Relaxed point defects in SbPIn2 (I-42d)

Each is one defect in a periodic cell, named by the atoms that it adds and removes. Nearby atoms may have rearranged, and its site needn't be the most stable one. Unless it was free, the lattice is the bulk crystal's, which may come from another functional.

One interstitial In atom (In65P32Sb32, charge +2, atomic moments summing to 0.6 μB), relaxed in r2SCAN+rVV10:
129
Lattice="0 -12.4173 -12.3232 -12.4173 0 -12.3232 12.4173 0 -12.3232" pbc="T T T"
In -1.517 -11.051 -32.337
P 0.011 -12.409 -30.789
Sb -3.094 -9.314 -30.806
In -4.857 -10.864 -29.27
In 1.382 -10.868 -29.27
In -1.308 -7.777 -29.29
P -6.206 -9.323 -27.731
P 0.012 -9.338 -27.741
In -1.564 -4.447 -26.35
In 1.725 -8.12 -26.315
In -7.763 -10.659 -26.19
In -1.532 -10.695 -26.204
In 4.704 -10.689 -26.194
In -4.643 -7.999 -26.201
Sb 0.108 -6.286 -24.793
Sb -12.369 -12.408 -24.672
P -3.11 -9.366 -24.679
P 3.163 -9.352 -24.626
P -9.309 -9.327 -24.643
In -10.638 -10.866 -23.091
In -4.445 -10.906 -23.113
In 1.773 -10.894 -23.12
In 7.979 -10.846 -23.101
In -1.735 -7.904 -23.133
In -7.99 -7.774 -23.098
In 4.486 -7.759 -23.108
In -4.674 -4.666 -23.108
In -1.533 -4.67 -23.101
In 1.853 -4.666 -23.11
In -1.73 -1.418 -23.082
P -9.255 -12.394 -21.57
Sb -6.188 -9.315 -21.595
Sb 6.219 -9.316 -21.55
P -9.308 -6.211 -21.566
P -3.112 -6.238 -21.577
P 3.132 -6.229 -21.557
P 9.31 -12.378 -21.529
Sb 0.046 -9.334 -21.549
Sb 0.106 -3.039 -21.441
In -7.704 -11.058 -20.02
In -1.545 -11.091 -20.032
In 4.664 -11.082 -20.025
In -10.852 -7.56 -20.029
In -4.692 -7.609 -19.976
In 1.575 -7.552 -20.016
In 7.778 -7.549 -20.026
In -7.776 -4.891 -20.002
In 4.693 -4.872 -20.039
In -4.654 -1.321 -20.015
In -1.562 -4.877 -19.871
In 1.717 -1.211 -19.897
P 0.015 -12.414 -18.497
Sb -9.29 -9.316 -18.495
Sb -3.073 -9.325 -18.478
Sb 3.113 -9.323 -18.485
P -12.402 -6.217 -18.495
P -6.203 -6.207 -18.469
P 6.219 -6.22 -18.488
Sb 3.136 -3.138 -18.467
P -6.207 0 -18.475
P 0.031 -6.242 -18.449
Sb -3.127 -3.073 -18.448
In 4.877 -7.77 -16.951
In -11.066 -4.661 -16.974
In 7.552 -4.649 -16.973
In -4.846 -10.866 -16.945
In 1.343 -10.864 -16.948
In -7.527 -7.787 -16.944
In -1.333 -7.782 -16.912
In -4.868 -4.665 -16.917
In 1.349 -4.658 -16.921
In -7.541 -1.564 -16.942
In -1.312 -1.56 -16.927
In 4.892 -1.552 -16.947
Sb 9.296 -6.25 -15.455
Sb -3.067 -12.413 -15.419
P -6.182 -9.322 -15.399
P 0.015 -9.327 -15.388
Sb -9.283 -6.189 -15.428
Sb -3.09 -6.208 -15.399
Sb 3.109 -6.228 -15.412
P -6.202 -3.104 -15.393
P 0.013 -3.11 -15.392
P 6.214 -3.121 -15.413
Sb -3.099 -0.013 -15.42
Sb 3.13 -0.013 -15.404
In -1.55 -10.648 -13.854
In -4.632 -7.975 -13.864
In 1.564 -7.979 -13.856
In -1.546 -4.448 -13.856
In 4.628 -4.437 -13.89
In -10.832 -1.768 -13.882
In -4.634 -1.772 -13.862
In 1.574 -1.767 -13.866
In 7.745 -1.723 -13.926
In -7.736 -4.451 -13.849
Sb 6.153 -6.26 -12.391
P -3.091 -9.311 -12.315
Sb -6.182 -6.213 -12.327
Sb 0.011 -6.213 -12.331
P -9.288 -3.091 -12.327
P -3.092 -3.109 -12.318
P 3.108 -3.113 -12.319
P 9.313 -3.092 -12.319
Sb -6.202 -0.008 -12.344
Sb 0.011 -0.017 -12.329
Sb 6.236 -0.018 -12.298
In -1.748 -7.752 -10.786
In -4.423 -4.667 -10.782
In 1.765 -4.668 -10.785
In -7.935 -1.552 -10.781
In -1.751 -1.56 -10.783
In 4.426 -1.544 -10.792
Sb 0.014 -9.31 -9.252
P -3.088 -6.215 -9.241
Sb -6.184 -3.11 -9.25
Sb 0.009 -3.113 -9.25
Sb 6.155 -3.065 -9.183
P -3.091 -0.01 -9.246
P 3.108 -0.001 -9.238
In -1.535 -4.874 -7.71
In 1.552 -1.35 -7.711
In -4.643 -1.347 -7.705
Sb -3.09 -3.113 -6.175
Sb 3.111 -3.101 -6.166
P -6.182 -0.005 -6.158
In -1.332 -1.55 -4.658
P 0.034 -3.083 -3.12
Sb 3.113 0.001 -3.095
